Relaxed structures from a DFT study of one added water molecule (whole or as two hydroxyls) in amorphous Ga-Zn oxide (Ga:Zn = 1:1)

They can include metastable forms and reference structures, such as a clean host or a free molecule. Learned potentials proposed many of the starting structures, and made any amorphous part.

A periodic cell (Ga36H2O91Zn36), relaxed in r2SCAN:
165
Lattice="12.6973 0 0 0 12.6973 0 0 0 12.6973" pbc="T T T"
Zn 7.079 7.349 0.004
O 7.93 0.967 0.06
O 5.276 0.984 0.209
O 0.428 7.195 0.227
Zn 6.568 2.455 0.374
O 2.155 2.204 0.634
Ga 0.527 5.443 0.924
O 7.129 11.256 0.929
H 1.312 1.762 1.002
Zn 3.639 0.814 1.136
O 2.838 11.752 1.121
Zn 11.981 8.709 1.192
O 10.204 12.293 1.329
O 5.8 6.252 1.438
O 7.782 8.442 1.435
Zn 10.079 4.587 1.508
Zn 0.928 11.745 1.512
Ga 8.356 12.552 1.503
Ga 11.179 1.262 1.584
O 3.061 8.217 1.721
O 0.289 0.957 1.822
O 7.069 3.424 1.989
O 1.932 4.933 2.098
O 11.823 5.342 2.134
O 0.464 9.955 2.095
Ga 6.873 9.844 2.151
O 10.347 2.779 2.315
Zn 2.645 3.244 2.28
O 8.72 5.775 2.307
Ga 6.947 5.214 2.455
O 10.73 7.979 2.511
Zn 4.67 7.49 2.556
Ga 8.948 7.604 2.571
Ga 1.796 8.932 2.798
O 3.601 1.805 2.891
O 7.866 0.702 3.033
O 5.454 9.21 3.11
O 8.017 10.629 3.342
Ga 11.746 6.712 3.359
O 0.813 7.396 3.367
H 2.597 12.261 3.37
Ga 7.446 2.424 3.469
Ga 1.968 5.962 3.618
Zn 0.535 1.155 3.737
O 1.734 12.265 3.812
O 11.255 0.83 3.866
O 4.945 12.152 3.861
O 3.656 6.488 3.997
Ga 10.393 2.473 4.135
Zn 6.854 12.114 4.075
O 6.453 5.317 4.205
O 2.524 9.684 4.347
Zn 4.441 10.314 4.34
Ga 4.513 1.179 4.356
O 8.414 7.979 4.367
O 5.981 2.314 4.586
O 8.706 2.897 4.73
Zn 10.728 11.965 4.896
O 1.086 5.221 5.035
Ga 8.277 9.824 5.018
O 1.436 2.153 5.06
O 11.255 6.514 5.088
Ga 1.482 10.957 5.096
Zn 7.188 6.668 5.347
O 10.085 10.126 5.316
O 11.45 3.352 5.434
Zn 5.66 4.039 5.403
O 12.462 11.118 5.618
Ga 0.606 3.619 5.732
Ga 3.857 6.585 5.818
Zn 9.772 7.508 5.834
O 7.361 11.349 5.75
O 4.045 1.161 6.125
O 5.473 7.422 6.119
O 9.75 0.422 6.155
Zn 0.339 6.731 6.17
Zn 10.498 4.914 6.418
O 8.766 5.943 6.409
O 4.55 10.181 6.373
O 4.223 4.878 6.498
Zn 2.18 1.191 6.597
Zn 7.997 2.689 6.587
O 2.326 7.189 6.609
Ga 11.398 9.731 6.585
O 7.623 8.916 6.732
Zn 10.917 1.773 6.828
O 1.949 11.759 6.796
Ga 5.792 8.986 7.031
Ga 8.332 12.312 6.955
O 12.652 8.467 7.076
O 6.728 4.045 7.2
O 12.571 1.063 7.447
O 9.734 3.21 7.444
Zn 5.287 0.881 7.494
O 7.223 1.04 7.478
O 0.961 3.704 7.542
O 10.147 8.43 7.604
Ga 3.392 10.865 7.626
Ga 0.149 11.963 7.635
O 11.746 5.92 7.688
O 11.27 11.05 7.868
Ga 5.352 5.05 7.974
Zn 8.046 5.526 8.094
Ga 8.643 9.335 8.231
Ga 2.294 7.803 8.317
Zn 2.724 3.563 8.429
O 8.521 11.182 8.36
O 2.47 1.582 8.518
Ga 11.671 7.642 8.587
O 2.486 9.608 8.595
O 6.4 6.38 8.679
O 4.361 12.047 8.684
Zn 0.437 2.196 8.924
O 5.706 9.194 8.896
Zn 0.127 4.965 8.969
O 3.754 7.008 9.162
Ga 9.723 3.273 9.268
O 4.321 4.291 9.271
O 1.006 6.951 9.425
Zn 7.219 1.066 9.511
O 5.346 1.637 9.511
O 0.434 11.73 9.538
O 8.84 4.822 9.683
Ga 3.551 0.789 9.829
O 11.501 3.445 9.806
Ga 5.437 7.544 9.752
Zn 11.255 10.813 9.757
O 8.908 1.798 9.932
O 12.16 9.081 9.915
Zn 5.451 10.834 9.89
O 1.646 4.227 10.047
O 8.619 9.175 10.058
Zn 1.263 9.932 10.079
Zn 2.73 5.826 10.324
O 10.944 6.857 10.316
Zn 8.457 11.085 10.345
Ga 4.955 3.139 10.575
O 6.879 12.114 10.569
O 0.572 1.784 10.854
O 3.401 2.3 11.04
O 10.13 11.818 11.025
O 2.648 12.319 11.009
Ga 0.823 0 11.08
Ga 9.662 5.687 11.074
Zn 12.646 7.519 11.104
Zn 9.786 8.42 11.377
O 5.606 7.29 11.52
Zn 9.461 1.041 11.579
Ga 1.802 3.05 11.578
Ga 11.611 3.238 11.685
O 2.24 9.449 11.68
O 4.962 10.845 11.784
O 5.823 3.909 11.945
O 8.809 6.907 12.075
O 3.025 5.941 12.195
Ga 3.195 10.921 12.229
O 10.289 4.429 12.255
Ga 6.171 12.21 12.326
O 0.408 4.054 12.431
Zn 4.912 5.624 12.449
O 0.018 11.745 12.406
O 11.026 1.694 12.462
Zn 2.518 7.762 12.642
O 10.783 9.487 12.613
Ga 10.944 11.287 12.616

A periodic cell (Ga36H2O91Zn36), relaxed in HSE06:
165
Lattice="12.6973 0 0 0 12.6973 0 0 0 12.6973" pbc="T T T"
Zn 7.084 7.349 0.007
O 7.931 0.969 0.053
O 5.283 0.974 0.219
O 0.425 7.19 0.225
Zn 6.567 2.456 0.372
O 2.148 2.202 0.633
Ga 0.53 5.446 0.928
O 7.131 11.26 0.932
H 1.314 1.762 1.003
O 2.834 11.755 1.113
Zn 3.646 0.81 1.15
Zn 11.971 8.716 1.199
O 10.2 12.308 1.314
O 5.804 6.251 1.437
O 7.785 8.444 1.441
Zn 10.086 4.593 1.514
Zn 0.928 11.745 1.504
Ga 8.353 12.562 1.492
Ga 11.184 1.271 1.575
O 3.048 8.223 1.737
O 0.284 0.96 1.825
O 7.07 3.426 1.993
O 1.925 4.937 2.107
O 11.829 5.35 2.136
Ga 6.878 9.845 2.149
O 0.464 9.954 2.1
O 10.362 2.781 2.32
Zn 2.653 3.249 2.259
O 8.715 5.783 2.3
Ga 6.949 5.215 2.45
O 10.727 7.969 2.514
Zn 4.665 7.494 2.556
Ga 8.947 7.607 2.576
Ga 1.786 8.931 2.812
O 3.604 1.812 2.894
O 7.859 0.703 3.019
O 5.451 9.22 3.092
O 8.013 10.622 3.345
Ga 11.748 6.712 3.362
O 0.811 7.395 3.38
H 2.594 12.268 3.381
Ga 7.445 2.421 3.466
Ga 1.963 5.961 3.626
Zn 0.522 1.143 3.745
O 1.736 12.267 3.822
O 11.25 0.831 3.876
O 4.947 12.159 3.871
O 3.648 6.488 4.001
Ga 10.394 2.469 4.134
Zn 6.859 12.111 4.068
O 6.46 5.326 4.196
Zn 4.44 10.317 4.334
Ga 4.516 1.184 4.354
O 8.416 7.984 4.37
O 2.516 9.694 4.351
O 5.979 2.321 4.573
O 8.706 2.879 4.725
Zn 10.73 11.964 4.909
O 1.082 5.213 5.036
Ga 8.285 9.828 5.019
O 1.421 2.152 5.068
O 11.254 6.514 5.085
Ga 1.48 10.962 5.103
Zn 7.191 6.672 5.346
O 10.092 10.116 5.32
O 11.445 3.348 5.436
Zn 5.667 4.047 5.391
O 12.465 11.112 5.622
Ga 0.6 3.617 5.738
O 7.377 11.352 5.743
Ga 3.863 6.59 5.816
Zn 9.772 7.507 5.836
O 4.052 1.168 6.119
O 5.473 7.433 6.114
O 9.748 0.421 6.163
Zn 0.338 6.731 6.171
Zn 10.496 4.917 6.42
O 8.767 5.948 6.418
O 4.555 10.18 6.377
O 4.235 4.888 6.486
Zn 2.191 1.188 6.591
Zn 8.001 2.684 6.59
O 2.333 7.184 6.611
Ga 11.404 9.732 6.588
O 7.623 8.93 6.736
Zn 10.915 1.771 6.828
O 1.947 11.752 6.801
Ga 5.795 8.986 7.034
Ga 8.33 12.314 6.953
O 12.648 8.464 7.076
O 6.728 4.041 7.191
Zn 5.279 0.868 7.5
O 7.219 1.031 7.48
O 12.56 1.055 7.462
O 9.735 3.207 7.455
O 0.954 3.699 7.545
O 10.152 8.436 7.603
Ga 3.391 10.854 7.624
Ga 0.153 11.963 7.641
O 11.748 5.927 7.689
O 11.283 11.046 7.868
Ga 5.35 5.036 7.965
Zn 8.035 5.518 8.099
Ga 8.654 9.346 8.223
Ga 2.301 7.79 8.316
Zn 2.716 3.554 8.446
O 8.53 11.188 8.353
O 2.472 1.575 8.515
Ga 11.669 7.646 8.583
O 2.488 9.594 8.584
O 6.387 6.37 8.667
O 4.352 12.036 8.685
Zn 0.44 2.191 8.925
O 5.696 9.183 8.896
Zn 0.121 4.96 8.967
O 3.751 6.998 9.167
Ga 9.722 3.274 9.275
O 4.328 4.271 9.257
O 1.017 6.944 9.43
Zn 7.216 1.058 9.511
O 5.338 1.625 9.52
O 0.442 11.722 9.54
O 8.85 4.825 9.683
Ga 5.433 7.531 9.745
Ga 3.547 0.784 9.828
O 11.495 3.447 9.817
Zn 11.268 10.81 9.755
O 8.895 1.813 9.942
O 12.164 9.073 9.912
Zn 5.446 10.827 9.894
O 8.636 9.189 10.045
O 1.644 4.221 10.052
Zn 1.271 9.921 10.07
Zn 2.707 5.834 10.336
O 10.944 6.856 10.31
Zn 8.465 11.094 10.334
Ga 4.943 3.131 10.57
O 6.879 12.105 10.573
O 0.573 1.772 10.849
O 3.391 2.296 11.036
O 10.136 11.819 11.023
O 2.647 12.317 11.005
Ga 9.662 5.694 11.07
Zn 12.641 7.508 11.099
Ga 0.826 12.69 11.077
Zn 9.786 8.424 11.372
O 5.625 7.283 11.505
Zn 9.467 1.046 11.577
Ga 1.792 3.035 11.572
Ga 11.608 3.259 11.69
O 2.245 9.456 11.679
O 4.958 10.849 11.788
O 5.81 3.898 11.936
O 8.807 6.914 12.057
O 3.034 5.958 12.196
Ga 3.194 10.925 12.227
O 10.295 4.45 12.257
Ga 6.17 12.205 12.327
O 0.413 4.058 12.431
Zn 4.92 5.63 12.441
O 0.01 11.756 12.404
O 11.024 1.717 12.461
O 10.785 9.496 12.61
Ga 10.942 11.293 12.613
Zn 2.513 7.772 12.66

A periodic cell (Ga36O90Zn36), relaxed in r2SCAN:
162
Lattice="12.6973 0 0 0 12.6973 0 0 0 12.6973" pbc="T T T"
O 7.976 0.998 0.02
Zn 7.033 7.376 0.069
O 0.411 7.228 0.211
O 5.373 0.9 0.367
Zn 6.564 2.458 0.454
Ga 0.536 5.499 0.949
O 7.262 11.303 0.958
O 3.028 11.565 1.062
Zn 11.937 8.703 1.177
O 10.326 12.436 1.345
O 5.802 6.28 1.503
O 7.799 8.482 1.479
Ga 8.469 12.666 1.483
Zn 4.079 0.331 1.64
Ga 11.334 1.475 1.618
Zn 10.012 4.625 1.551
Zn 1.213 11.59 1.695
O 3.029 8.075 1.784
O 0.465 1.757 1.875
Zn 2.091 2.842 1.935
O 1.879 4.774 2.041
O 7.083 3.426 2.053
O 11.776 5.379 2.089
O 0.498 9.823 2.078
Ga 6.872 9.893 2.148
O 10.249 2.841 2.346
O 8.663 5.805 2.36
Ga 6.901 5.199 2.517
O 10.713 8.002 2.549
Zn 4.655 7.465 2.633
Ga 8.929 7.619 2.626
O 3.493 1.842 2.741
Ga 1.776 8.802 2.865
O 7.919 0.739 3.04
O 5.41 9.247 3.039
Ga 11.737 6.697 3.354
O 0.839 7.253 3.412
Ga 7.392 2.429 3.539
O 7.891 10.627 3.493
O 1.574 12.241 3.534
O 4.931 12.234 3.524
Ga 2 5.769 3.579
O 11.293 0.868 3.747
Zn 0.61 1.161 3.742
Zn 6.812 12.188 4.011
Ga 10.34 2.444 4.148
O 3.66 6.347 4.058
Zn 4.313 10.42 4.123
Ga 4.334 1.206 4.23
O 6.417 5.23 4.283
O 2.486 9.704 4.341
O 8.401 7.965 4.434
O 5.857 2.279 4.578
O 8.659 2.887 4.797
Zn 10.762 11.994 4.803
Ga 1.362 11.057 4.867
O 1.096 5.133 5.04
O 11.222 6.457 5.073
Ga 8.185 9.794 5.087
O 1.518 2.082 5.158
O 11.447 3.292 5.444
Zn 7.176 6.598 5.369
O 12.342 10.938 5.359
Zn 5.629 3.97 5.523
O 9.898 10.292 5.491
Ga 0.611 3.539 5.735
Ga 3.833 6.437 5.889
Zn 9.788 7.479 5.866
O 7.091 11.66 5.856
O 4.068 0.731 5.971
O 9.797 0.5 6.061
Zn 0.329 6.698 6.116
O 5.447 7.321 6.168
O 4.562 10.19 6.26
Zn 10.484 4.88 6.414
O 8.745 5.936 6.434
Ga 11.404 9.769 6.531
Zn 2.306 1.125 6.626
O 2.301 7.111 6.616
Zn 7.991 2.688 6.664
O 4.154 4.746 6.726
O 7.53 9.063 6.737
O 1.846 11.729 6.744
Zn 5.615 0 6.804
Zn 10.958 1.789 6.864
Ga 8.418 12.417 6.927
O 12.595 8.428 7.023
Ga 5.698 8.928 7.008
O 6.71 4.027 7.274
O 7.192 1.055 7.534
O 12.566 1.056 7.549
O 9.745 3.211 7.473
O 0.947 3.674 7.545
Ga 3.324 10.787 7.476
O 10.107 8.449 7.592
O 11.695 5.92 7.668
Ga 0.255 11.997 7.807
O 11.425 11.037 7.877
Zn 8.015 5.561 8.116
Ga 5.348 4.888 8.213
Ga 8.655 9.419 8.211
Zn 2.787 3.632 8.286
Ga 2.262 7.762 8.304
O 8.652 11.264 8.291
O 2.595 1.606 8.522
O 2.463 9.579 8.526
O 4.472 11.908 8.5
Ga 11.653 7.657 8.561
O 6.362 6.296 8.797
Zn 0.482 2.226 8.94
Zn 0.089 4.982 8.911
O 5.691 9.131 8.872
O 3.743 6.983 9.142
Ga 9.698 3.303 9.297
O 0.964 6.954 9.403
Zn 7.034 1.213 9.506
O 4.28 4.144 9.505
Ga 3.716 0.579 9.575
O 8.844 4.872 9.686
O 0.52 11.745 9.686
O 11.482 3.472 9.848
Ga 5.407 7.52 9.802
Zn 5.627 10.788 9.843
Zn 11.313 10.812 9.786
O 8.812 1.855 9.935
O 1.641 4.301 9.925
O 12.197 9.092 9.898
O 8.669 9.342 10.045
O 5.183 1.565 10.093
Zn 1.301 9.898 10.073
Zn 2.761 5.845 10.346
O 10.909 6.921 10.301
Zn 8.625 11.287 10.273
O 6.961 12.157 10.5
O 0.705 1.812 10.831
Ga 4.675 3.073 11.045
O 10.298 11.934 11.035
O 2.819 12.393 10.963
Ga 9.605 5.794 11.069
Zn 12.621 7.513 11.09
Ga 0.995 0.059 11.199
Zn 9.76 8.558 11.413
Zn 9.508 1.131 11.55
Ga 1.682 3.285 11.451
O 5.554 7.311 11.578
O 2.357 9.467 11.613
Ga 11.51 3.375 11.725
O 5.136 10.831 11.724
O 8.758 7.042 12.038
O 5.859 3.956 12.086
Ga 3.366 10.92 12.114
O 3.221 2.792 12.154
O 2.988 5.999 12.204
O 10.199 4.542 12.281
Ga 6.314 12.247 12.289
O 0.356 4.121 12.426
O 11.057 1.792 12.472
Zn 4.857 5.62 12.548
O 10.861 9.624 12.581
O 0.188 11.963 12.648
Zn 2.522 7.822 12.659
Ga 11.102 11.43 12.664

A periodic cell (Ga36H2O91Zn36), relaxed in r2SCAN:
165
Lattice="12.6973 0 0 0 12.6973 0 0 0 12.6973" pbc="T T T"
O 8.075 1.037 0.074
Zn 7.068 7.252 0.127
O 5.465 1.021 0.178
O 0.452 7.241 0.236
Zn 6.727 2.494 0.454
Zn 3.677 1.06 0.736
O 7.274 11.293 0.93
O 2.968 11.959 0.939
Ga 0.599 5.51 0.959
Zn 12.025 8.755 1.229
O 7.938 8.483 1.381
O 10.349 12.426 1.37
O 5.857 6.221 1.514
Ga 8.484 12.641 1.504
Ga 11.315 1.425 1.573
Zn 10.07 4.633 1.561
Zn 1.244 11.646 1.661
O 3.146 8.192 1.758
O 0.447 1.495 1.94
Zn 1.802 2.83 2.082
O 1.903 4.73 2.081
O 11.835 5.348 2.097
Ga 6.943 9.838 2.12
O 0.597 9.892 2.136
O 7.026 3.366 2.161
O 10.353 2.833 2.329
O 8.683 5.801 2.331
O 10.768 7.972 2.525
O 3.377 1.761 2.566
Ga 6.939 5.155 2.578
Zn 4.705 7.408 2.627
Ga 8.973 7.619 2.65
Ga 1.849 8.776 2.878
O 7.912 0.705 3.054
O 5.615 9.058 3.127
O 0.917 7.201 3.316
Ga 11.802 6.682 3.351
O 7.994 10.617 3.402
H 3.863 3.039 3.534
O 4.901 11.822 3.477
Ga 7.442 2.381 3.641
Ga 2.092 5.709 3.635
O 1.816 12.281 3.729
Ga 3.587 0.351 3.769
O 11.277 0.824 3.837
Zn 0.501 1.044 3.886
Zn 6.74 12.119 3.886
Ga 10.419 2.471 4.138
O 3.661 6.501 4.105
O 3.674 3.64 4.306
O 6.4 5.208 4.316
Zn 4.459 10.087 4.301
O 8.396 7.967 4.421
O 2.515 9.635 4.39
O 8.788 2.988 4.747
H 2.988 3.104 4.769
Zn 10.692 11.95 4.852
O 6.208 2.175 4.984
Ga 1.429 10.966 4.993
O 1.512 2.13 5.141
O 1.109 5.139 5.063
O 11.253 6.487 5.057
Ga 8.158 9.848 5.073
O 12.368 10.929 5.302
Zn 7.198 6.556 5.395
O 11.477 3.288 5.472
Zn 5.444 3.93 5.463
O 9.925 10.214 5.471
O 3.891 0.565 5.608
O 7.136 11.571 5.717
Ga 0.592 3.572 5.804
Zn 9.789 7.492 5.835
Ga 3.866 6.461 5.942
O 9.748 0.452 6.098
Zn 0.366 6.693 6.145
Zn 5.682 0.663 6.181
O 5.511 7.253 6.272
O 4.539 9.989 6.346
Zn 10.495 4.875 6.421
O 8.783 5.93 6.44
Ga 11.442 9.748 6.502
Zn 2.33 1.084 6.596
Zn 7.924 2.766 6.555
O 2.328 7.133 6.647
O 4.093 4.782 6.849
O 7.587 9.035 6.753
O 1.837 11.669 6.81
Zn 10.904 1.743 6.88
Ga 8.3 12.4 6.885
O 12.627 8.432 7.025
Ga 5.781 8.863 7.117
O 6.685 4.077 7.296
O 7.128 1.073 7.449
O 12.555 1.028 7.541
O 9.716 3.193 7.454
Ga 3.363 10.752 7.53
O 0.939 3.691 7.594
O 11.781 5.902 7.608
O 10.127 8.399 7.598
O 11.402 10.984 7.878
Ga 0.22 11.972 7.876
Zn 8.02 5.51 8.109
Ga 8.724 9.441 8.205
Zn 2.8 3.689 8.293
Ga 5.355 4.934 8.264
Ga 2.342 7.743 8.347
O 8.541 11.272 8.27
O 2.636 1.635 8.435
Ga 11.661 7.616 8.535
O 2.496 9.548 8.597
O 4.407 11.839 8.594
Zn 0.469 2.243 8.915
O 6.43 6.281 8.896
Zn 0.036 5.02 9.031
O 5.868 9.11 8.977
O 3.834 6.98 9.181
Ga 9.678 3.255 9.277
Zn 6.998 1.168 9.421
Ga 3.703 0.579 9.517
O 1.107 6.902 9.466
O 4.287 4.179 9.58
O 8.85 4.825 9.695
O 0.483 11.67 9.711
Zn 11.154 10.586 9.774
O 8.787 1.794 9.895
O 11.467 3.425 9.853
Ga 5.478 7.506 9.882
O 12.21 8.974 9.909
Zn 5.576 10.813 9.852
O 5.177 1.577 9.995
O 1.646 4.274 9.979
O 9.158 9.516 10.029
Zn 1.281 9.852 10.094
O 11.172 6.565 10.188
Zn 8.643 11.424 10.225
Zn 2.781 5.84 10.367
O 6.945 12.152 10.519
O 0.72 1.789 10.796
O 2.805 12.462 10.949
Ga 4.76 3.042 11.024
Ga 9.691 5.792 10.999
O 10.336 11.966 11.022
Zn 12.663 7.438 11.098
Ga 0.961 0.03 11.162
Zn 9.529 1.137 11.52
Ga 1.706 3.223 11.461
Ga 11.53 3.394 11.728
O 5.555 7.309 11.663
Zn 9.572 8.7 11.732
O 2.319 9.528 11.693
O 8.718 7.054 11.841
O 5.095 10.841 11.763
O 3.261 2.628 12.122
O 5.868 3.949 12.121
Ga 3.327 10.997 12.132
O 10.242 4.582 12.292
O 2.98 5.985 12.251
Ga 6.295 12.222 12.298
O 11.086 1.794 12.448
O 0.41 4.031 12.516
Zn 4.856 5.599 12.566
Ga 11.107 11.468 12.642
O 0.181 11.972 12.642
Zn 2.577 7.844 12.661
O 10.88 9.661 12.674

A periodic cell (Ga36H2O91Zn36), relaxed in HSE06:
165
Lattice="12.6973 0 0 0 12.6973 0 0 0 12.6973" pbc="T T T"
O 8.073 1.034 0.068
Zn 7.082 7.256 0.127
O 5.474 1.009 0.185
O 0.445 7.233 0.232
Zn 6.722 2.492 0.459
Zn 3.691 1.052 0.744
O 7.274 11.294 0.943
O 2.965 11.955 0.923
Ga 0.589 5.512 0.96
Zn 12.008 8.753 1.233
O 7.931 8.48 1.401
O 10.347 12.442 1.359
O 5.86 6.218 1.517
Ga 8.484 12.649 1.494
Ga 11.318 1.44 1.571
Zn 10.068 4.637 1.563
Zn 1.251 11.617 1.644
O 3.126 8.181 1.774
O 0.44 1.535 1.948
Zn 1.819 2.845 2.088
O 1.891 4.747 2.086
O 11.831 5.358 2.097
Ga 6.938 9.834 2.125
O 0.594 9.881 2.136
O 7.028 3.363 2.169
O 10.357 2.838 2.336
O 8.675 5.801 2.333
O 10.761 7.965 2.535
O 3.378 1.759 2.57
Ga 6.935 5.151 2.578
Zn 4.697 7.404 2.627
Ga 8.967 7.613 2.657
Ga 1.837 8.771 2.891
O 7.907 0.705 3.039
O 5.597 9.065 3.11
O 0.905 7.206 3.339
Ga 11.797 6.68 3.357
O 7.973 10.605 3.422
H 3.856 3.017 3.542
O 4.893 11.829 3.481
Ga 7.448 2.376 3.644
Ga 2.079 5.72 3.64
O 1.816 12.284 3.734
Ga 3.582 0.354 3.776
O 11.279 0.827 3.835
Zn 0.503 1.048 3.875
Zn 6.738 12.117 3.868
Ga 10.424 2.467 4.138
O 3.654 6.49 4.112
O 3.672 3.618 4.31
O 6.401 5.205 4.313
Zn 4.45 10.093 4.294
O 8.397 7.962 4.427
O 2.505 9.644 4.389
O 8.794 2.971 4.747
H 2.984 3.093 4.772
Zn 10.698 11.951 4.855
O 6.222 2.17 4.988
Ga 1.426 10.973 4.994
O 1.506 2.131 5.144
O 1.102 5.132 5.06
O 11.247 6.477 5.056
Ga 8.168 9.835 5.074
O 12.367 10.916 5.29
Zn 7.196 6.543 5.403
O 11.478 3.281 5.475
Zn 5.442 3.921 5.454
O 9.924 10.211 5.477
O 3.899 0.574 5.604
O 7.112 11.627 5.718
Ga 0.59 3.57 5.805
Zn 9.788 7.48 5.839
Ga 3.866 6.461 5.945
O 9.755 0.451 6.097
Zn 0.361 6.69 6.147
Zn 5.709 0.627 6.16
O 5.507 7.261 6.27
O 4.533 9.989 6.35
Zn 10.491 4.872 6.428
O 8.779 5.93 6.454
Ga 11.449 9.752 6.499
Zn 2.342 1.079 6.59
Zn 7.921 2.765 6.558
O 2.33 7.122 6.655
O 7.576 9.071 6.749
O 4.101 4.786 6.846
O 1.831 11.664 6.811
Zn 10.903 1.744 6.882
Ga 8.301 12.42 6.879
O 12.613 8.427 7.022
Ga 5.775 8.867 7.117
O 6.686 4.079 7.299
O 7.139 1.083 7.463
O 9.719 3.194 7.466
Ga 3.356 10.742 7.532
O 12.547 1.026 7.561
O 0.944 3.69 7.59
O 11.778 5.907 7.614
O 10.124 8.404 7.591
O 11.42 10.982 7.873
Ga 0.226 11.978 7.885
Zn 8.013 5.498 8.122
Ga 8.74 9.464 8.182
Zn 2.809 3.679 8.291
Ga 5.356 4.929 8.259
O 8.559 11.287 8.253
O 2.644 1.629 8.431
Ga 2.342 7.73 8.351
Ga 11.65 7.62 8.532
O 2.484 9.535 8.584
O 4.388 11.825 8.604
Zn 0.482 2.246 8.916
O 6.419 6.281 8.886
Zn 0.052 5.018 9.016
O 5.855 9.105 8.973
O 3.832 6.98 9.187
Ga 9.683 3.26 9.285
Zn 7.001 1.173 9.43
Ga 3.703 0.575 9.517
O 1.112 6.887 9.471
O 4.297 4.169 9.573
O 8.856 4.826 9.704
O 0.486 11.668 9.715
Zn 11.166 10.588 9.768
O 8.793 1.807 9.909
O 11.469 3.437 9.861
Ga 5.476 7.502 9.876
O 12.217 8.97 9.903
Zn 5.577 10.81 9.852
O 5.171 1.571 10.003
O 1.659 4.257 9.973
O 9.16 9.531 10.005
Zn 1.288 9.849 10.09
O 11.148 6.594 10.185
Zn 8.652 11.437 10.205
Zn 2.781 5.832 10.368
O 6.95 12.145 10.523
O 0.721 1.784 10.798
O 2.8 12.457 10.942
Ga 4.752 3.038 11.022
Ga 9.69 5.797 11.003
O 10.337 11.964 11.024
Zn 12.661 7.426 11.087
Ga 0.961 0.029 11.162
Zn 9.537 1.14 11.527
Ga 1.703 3.217 11.458
Ga 11.533 3.408 11.73
O 5.581 7.305 11.651
Zn 9.589 8.707 11.691
O 2.327 9.53 11.691
O 8.736 7.064 11.85
O 5.098 10.845 11.762
O 3.255 2.625 12.118
O 5.861 3.938 12.115
Ga 3.332 10.999 12.121
O 2.997 5.996 12.243
O 10.249 4.594 12.293
Ga 6.301 12.216 12.299
O 11.087 1.815 12.452
O 0.415 4.046 12.501
Zn 4.871 5.605 12.561
Ga 11.105 11.472 12.643
O 0.176 11.981 12.641
Zn 2.574 7.845 12.673
O 10.879 9.668 12.672
